Relaxed surfaces of Hf5N8Sc2Rb (R-3m)

Miller indices refer to the conventional cell with roughly a = 3.2 Å, c = 67.2 Å. A slab's termination, or an adsorbate's site, needn't be the most stable one. Unless it was free, the lattice is the bulk crystal's, which may come from another functional.

A (1 0 -1 13) slab (25 Hf, 40 N, 5 Rb and 10 Sc atoms), relaxed in r2SCAN with the first 29 atoms held:
80
Lattice="3.2193 0 0 -1.6096 25.4476 0 0 0 27.9857" pbc="T T F"
Hf 1.61 5.647 11.77
Rb 1.61 9.415 11.85
Hf 1.61 13.183 11.929
N 0 6.955 12.121
N 0 14.89 12.064
Hf 1.61 16.492 12.255
N 0 18.024 12.485
Sc 1.61 19.631 12.674
N 0 21.249 12.858
Hf 1.61 22.8 13.076
N 0 24.352 13.295
Sc 0 0.523 13.478
N 1.61 2.129 13.668
Hf 0 3.661 13.897
N 1.61 13.199 14.032
N 1.61 5.263 14.089
Hf 0 6.97 14.224
Rb 0 10.738 14.303
Hf 0 14.507 14.383
N 1.61 16.214 14.518
N 1.61 8.278 14.575
Hf 0 17.816 14.709
N 1.61 19.348 14.939
Sc 0 20.954 15.128
N 1.61 22.572 15.311
Hf 0 24.124 15.53
N 0 0.228 15.749
Sc 1.61 1.846 15.932
N 0 3.453 16.121
N 0 18.962 8.126
Hf 1.61 20.184 8.264
N 0 21.879 8.47
Sc 1.61 23.377 8.688
Rb 0 8.057 8.792
N 0 24.996 8.804
Hf 0 1.005 9.125
N 1.61 2.569 9.182
N 1.61 10.594 9.162
Hf 0 4.181 9.503
Hf 0 11.772 9.499
N 1.61 5.513 9.61
N 1.61 13.674 9.67
Hf 0 15.104 9.935
N 1.61 16.627 10.088
Sc 0 18.261 10.062
N 1.61 19.952 10.387
Hf 0 21.519 10.651
N 1.61 23.057 10.848
Sc 0 24.644 11.08
N 0 0.792 11.225
Hf 1.61 2.32 11.489
N 0 3.944 11.605
N 0 11.88 11.571
Hf 1.61 4.955 16.295
N 0 14.518 16.505
N 0 6.607 16.568
Hf 1.61 8.364 16.681
Hf 1.61 15.772 16.89
Rb 1.61 12.154 16.959
N 0 17.513 17.002
N 0 9.639 17.069
Hf 1.61 19.141 17.117
N 0 20.682 17.37
Sc 1.61 22.312 17.518
N 0 23.898 17.749
Hf 0 0.093 17.991
N 1.61 1.567 18.155
Sc 0 3.182 18.282
N 1.61 4.79 18.543
Hf 0 6.332 18.642
N 1.61 7.794 18.926
N 1.61 15.927 19.021
Hf 0 17.297 19.109
Hf 0 9.67 19.159
N 1.61 18.882 19.432
N 1.61 10.842 19.538
Hf 0 20.438 19.456
N 1.61 21.951 19.775
Sc 0 23.441 19.874
Rb 0 13.407 19.975
